Relaxed structures: Pmn21 Cu2MgSiS4(010) on P4mm PbTiO3(100)

2 cells of Cu2MgSiS4(010) on 6 of PbTiO3(100), with [100] along [010]; the film is strained by +3.8% and +0.7% in the plane and −2.2% along its normal. The learned potential PET-MAD placed the film on the substrate, for up to three pairs of terminations. DFT then relaxed up to 6 Å on each side of the interface, with the rest of the substrate held and the rest of the film rigid, and the same atoms of each slab alone.

The strained slab of Pmn21 Cu2MgSiS4(010) alone (24 Cu, 12 Mg, 48 S and 12 Si atoms), relaxed in r2SCAN+rVV10:
96
Lattice="7.7907 0 0 0 12.3988 0 0 0 30.24" pbc="T T F"
S 1.76 5.842 6.759
S 6.034 5.843 6.76
S 1.76 12.041 6.759
S 6.034 12.042 6.76
Cu 1.887 1.776 7.378
Cu 5.901 1.776 7.378
Cu 1.887 7.975 7.378
Cu 5.901 7.976 7.378
S -0.001 2.954 7.592
S -0.001 9.154 7.592
Si 0.002 5.14 7.749
Si 0.002 11.34 7.749
S 3.894 2.665 7.923
Mg 3.897 5.178 7.853
S 3.894 8.864 7.923
Mg 3.897 11.377 7.853
S 0.002 5.726 9.825
S 0.002 11.926 9.825
Mg 0 2.014 9.888
Mg 0 8.213 9.888
Si 3.895 2.018 9.985
Si 3.895 8.217 9.985
S 3.897 6.074 10.137
S 3.897 12.273 10.137
S 2.14 2.797 10.949
S 5.65 2.8 10.947
Cu 1.948 5.086 10.88
Cu 5.847 5.09 10.883
S 2.14 8.997 10.949
S 5.65 8.999 10.947
Cu 1.948 11.286 10.88
Cu 5.847 11.289 10.883
S 1.765 5.893 13.049
S 6.04 5.904 13.046
S 1.765 12.092 13.049
S 6.04 12.103 13.046
Cu 1.943 1.983 13.111
Cu 5.817 2.006 13.116
Cu 1.943 8.182 13.111
Cu 5.817 8.205 13.116
S 7.788 2.973 13.871
S 7.788 9.173 13.871
Si 0.006 5.12 14.016
Si 0.006 11.319 14.016
Mg 3.906 5.138 14.12
Mg 3.906 11.337 14.12
S 3.884 2.66 14.182
S 3.884 8.859 14.182
Mg 0.007 2.039 16.124
S 7.78 5.761 16.057
Mg 0.007 8.239 16.124
S 7.78 11.96 16.057
Si 3.899 2.024 16.224
Si 3.899 8.224 16.224
S 3.891 6.077 16.372
S 3.891 12.276 16.372
Cu 1.92 5.102 17.122
Cu 5.838 5.088 17.128
Cu 1.92 11.301 17.122
Cu 5.838 11.287 17.128
S 2.142 2.803 17.194
S 5.657 2.799 17.19
S 2.142 9.002 17.194
S 5.657 8.999 17.19
S 1.756 5.905 19.286
S 6.036 5.903 19.284
S 1.756 12.104 19.286
S 6.036 12.103 19.284
Cu 1.964 1.996 19.363
Cu 5.831 1.994 19.361
Cu 1.964 8.195 19.363
Cu 5.831 8.194 19.361
S 0.001 2.972 20.083
S 0.001 9.171 20.083
Si 0.001 5.112 20.248
Si 0.001 11.312 20.248
S 3.898 2.643 20.411
Mg 3.897 5.125 20.353
S 3.898 8.842 20.411
Mg 3.897 11.325 20.353
S 7.785 5.764 22.302
S 7.785 11.964 22.302
Mg 0.005 2.075 22.376
Mg 0.005 8.274 22.376
Si 3.896 2.032 22.489
Si 3.896 8.232 22.489
S 3.889 6.059 22.653
S 3.889 12.259 22.653
Cu 1.996 4.861 22.83
Cu 5.78 4.862 22.828
Cu 1.996 11.06 22.83
Cu 5.78 11.061 22.828
S 2.141 2.743 23.475
S 5.654 2.741 23.472
S 2.141 8.942 23.475
S 5.654 8.94 23.472

The interface (24 Cu, 12 Mg, 90 O, 30 Pb, 48 S, 12 Si and 30 Ti atoms), relaxed in r2SCAN+rVV10:
246
Lattice="7.7907 0 0 0 12.3988 0 0 0 50.4" pbc="T T F"
O 0.003 2.51 6.644
O 3.898 2.51 6.644
O 0.003 6.643 6.644
O 3.898 6.643 6.644
O 0.003 10.776 6.644
O 3.898 10.776 6.644
O 1.948 0.468 6.754
O 5.844 0.468 6.754
Ti 1.945 2.236 6.833
Ti 5.841 2.236 6.833
O 1.948 4.601 6.754
O 5.844 4.601 6.754
Ti 1.945 6.369 6.833
Ti 5.841 6.369 6.833
O 1.948 8.734 6.754
O 5.844 8.734 6.754
Ti 1.945 10.502 6.833
Ti 5.841 10.502 6.833
Pb 0 0.076 8.497
Pb 3.895 0.076 8.497
Pb 0 4.209 8.497
Pb 3.895 4.209 8.497
Pb 0 8.342 8.497
Pb 3.895 8.342 8.497
O 1.948 2.512 8.642
O 5.843 2.512 8.642
O 1.948 6.645 8.642
O 5.843 6.645 8.642
O 1.948 10.778 8.642
O 5.843 10.778 8.642
O 1.946 0.462 10.608
O 5.841 0.462 10.608
Ti 1.941 2.227 10.628
Ti 5.837 2.227 10.628
O 0.001 2.549 10.605
O 3.896 2.549 10.605
O 1.946 4.594 10.608
O 5.841 4.594 10.608
Ti 1.941 6.36 10.628
Ti 5.837 6.36 10.628
O 0.001 6.682 10.605
O 3.896 6.682 10.605
O 1.946 8.727 10.608
O 5.841 8.727 10.608
Ti 1.941 10.492 10.628
Ti 5.837 10.492 10.628
O 0.001 10.815 10.605
O 3.896 10.815 10.605
Pb 0 0.016 12.541
Pb 3.895 0.016 12.541
O 1.948 2.542 12.541
O 5.843 2.542 12.541
Pb 0 4.149 12.541
Pb 3.895 4.149 12.541
O 1.948 6.676 12.541
O 5.843 6.676 12.541
Pb 0 8.282 12.541
Pb 3.895 8.282 12.541
O 1.948 10.808 12.541
O 5.843 10.808 12.541
O 1.948 0.443 14.489
O 5.843 0.443 14.489
Ti 1.948 2.231 14.489
Ti 5.843 2.231 14.489
O 0 2.542 14.489
O 3.895 2.542 14.489
O 1.948 4.576 14.489
O 5.843 4.576 14.489
Ti 1.948 6.364 14.489
Ti 5.843 6.364 14.489
O 0 6.676 14.489
O 3.895 6.676 14.489
O 1.948 8.709 14.489
O 5.843 8.709 14.489
Ti 1.948 10.496 14.489
Ti 5.843 10.496 14.489
O 0 10.808 14.489
O 3.895 10.808 14.489
Pb 0 0.016 16.437
Pb 3.895 0.016 16.437
O 1.948 2.542 16.437
O 5.843 2.542 16.437
Pb 0 4.149 16.437
Pb 3.895 4.149 16.437
O 1.948 6.676 16.437
O 5.843 6.676 16.437
Pb 0 8.282 16.437
Pb 3.895 8.282 16.437
O 1.948 10.808 16.437
O 5.843 10.808 16.437
O 1.948 0.443 18.384
O 5.843 0.443 18.384
Ti 1.948 2.231 18.384
Ti 5.843 2.231 18.384
O 0 2.542 18.384
O 3.895 2.542 18.384
O 1.948 4.576 18.384
O 5.843 4.576 18.384
Ti 1.948 6.364 18.384
Ti 5.843 6.364 18.384
O 0 6.676 18.384
O 3.895 6.676 18.384
O 1.948 8.709 18.384
O 5.843 8.709 18.384
Ti 1.948 10.496 18.384
Ti 5.843 10.496 18.384
O 0 10.808 18.384
O 3.895 10.808 18.384
O 1.948 2.578 20.316
O 5.843 2.579 20.314
Pb 0.004 4.141 20.283
Pb 3.89 4.141 20.283
O 1.948 6.679 20.333
O 5.843 6.679 20.329
Pb 0.007 8.261 20.302
Pb 3.89 8.261 20.302
O 1.947 10.801 20.312
O 5.843 10.804 20.31
Pb 0.006 12.375 20.286
Pb 3.889 12.375 20.286
O 5.843 0.446 22.249
O 0.001 10.807 22.247
O 3.893 10.809 22.246
O 1.947 0.447 22.253
Ti 1.947 2.226 22.305
Ti 5.842 2.227 22.289
O 0.001 2.577 22.278
O 3.894 2.578 22.278
O 1.948 4.569 22.339
O 5.846 4.566 22.336
Ti 1.949 6.353 22.349
Ti 5.845 6.353 22.328
O 0.004 6.709 22.313
O 3.893 6.706 22.314
O 1.948 8.685 22.349
O 5.839 8.685 22.33
Ti 1.948 10.472 22.335
Ti 5.842 10.469 22.312
O 5.842 10.883 24.144
Pb 3.909 12.312 24.061
Pb 7.774 12.312 24.061
O 1.948 2.543 24.181
O 5.842 2.539 24.165
Pb 3.904 3.949 24.156
Pb 7.777 3.949 24.156
O 1.949 6.701 24.214
O 5.846 6.719 24.175
Pb 3.909 8.098 24.178
Pb 7.788 8.098 24.18
O 1.947 10.879 24.166
S 4.095 6.205 27.086
S 7.611 6.204 27.085
S 4.095 0.016 27.22
S 7.615 0.015 27.22
Cu 3.963 2.192 27.64
Cu 7.743 2.191 27.64
Cu 3.963 8.367 27.589
Cu 7.743 8.367 27.588
S 5.853 3.336 27.882
S 5.853 9.51 27.909
Mg 1.958 5.544 28.136
Si 5.854 5.514 28.069
S 1.957 3.037 28.219
S 1.957 9.196 28.213
Mg 1.959 11.677 28.203
Si 5.854 11.674 28.153
S 5.854 6.082 30.147
Mg 5.853 2.365 30.177
Mg 5.852 8.559 30.197
S 5.855 12.271 30.212
Si 1.957 2.379 30.285
Si 1.957 8.556 30.284
S 1.959 6.416 30.437
S 1.959 0.235 30.462
Cu 0.013 5.438 31.196
Cu 3.905 5.441 31.198
Cu 0.031 11.627 31.211
Cu 3.887 11.63 31.213
S 0.199 3.149 31.254
S 3.715 3.152 31.253
S 0.206 9.341 31.253
S 3.708 9.344 31.252
S 7.619 0.048 33.366
S 4.102 0.059 33.363
Cu 0.006 2.338 33.428
Cu 3.88 2.361 33.433
S 7.619 6.248 33.366
S 4.102 6.259 33.363
Cu 0.006 8.537 33.428
Cu 3.88 8.56 33.433
S 5.851 3.328 34.187
S 5.851 9.528 34.187
Si 5.86 5.475 34.333
Si 5.86 11.674 34.333
Mg 1.968 5.492 34.437
Mg 1.968 11.692 34.437
S 1.947 3.015 34.499
S 1.947 9.214 34.499
Mg 5.861 2.394 36.441
S 5.842 6.116 36.374
Mg 5.861 8.594 36.441
S 5.842 12.315 36.374
Si 1.962 2.379 36.541
Si 1.962 8.579 36.541
S 1.954 0.233 36.688
S 1.954 6.432 36.688
Cu 3.901 5.442 37.445
Cu 7.774 5.457 37.439
Cu 3.901 11.642 37.445
Cu 7.774 11.656 37.439
S 0.205 3.158 37.511
S 3.72 3.154 37.507
S 0.205 9.357 37.511
S 3.72 9.354 37.507
S 4.099 0.059 39.6
S 7.609 0.06 39.602
S 4.099 6.258 39.6
S 7.609 6.26 39.602
Cu 3.894 2.349 39.678
Cu 0.027 2.351 39.679
Cu 3.894 8.548 39.678
Cu 0.027 8.55 39.679
S 5.854 3.327 40.4
S 5.854 9.526 40.4
Si 5.854 5.467 40.564
Si 5.854 11.666 40.564
S 1.961 2.997 40.727
Mg 1.96 5.48 40.67
S 1.961 9.197 40.727
Mg 1.96 11.68 40.67
S 5.848 6.119 42.618
S 5.848 12.319 42.618
Mg 5.859 2.43 42.692
Mg 5.859 8.629 42.692
Si 1.959 2.387 42.806
Si 1.959 8.587 42.806
S 1.952 0.215 42.97
S 1.952 6.414 42.97
Cu 0.059 5.216 43.147
Cu 3.842 5.217 43.144
Cu 0.059 11.415 43.147
Cu 3.842 11.416 43.144
S 0.204 3.098 43.792
S 3.717 3.096 43.789
S 0.204 9.297 43.792
S 3.717 9.295 43.789
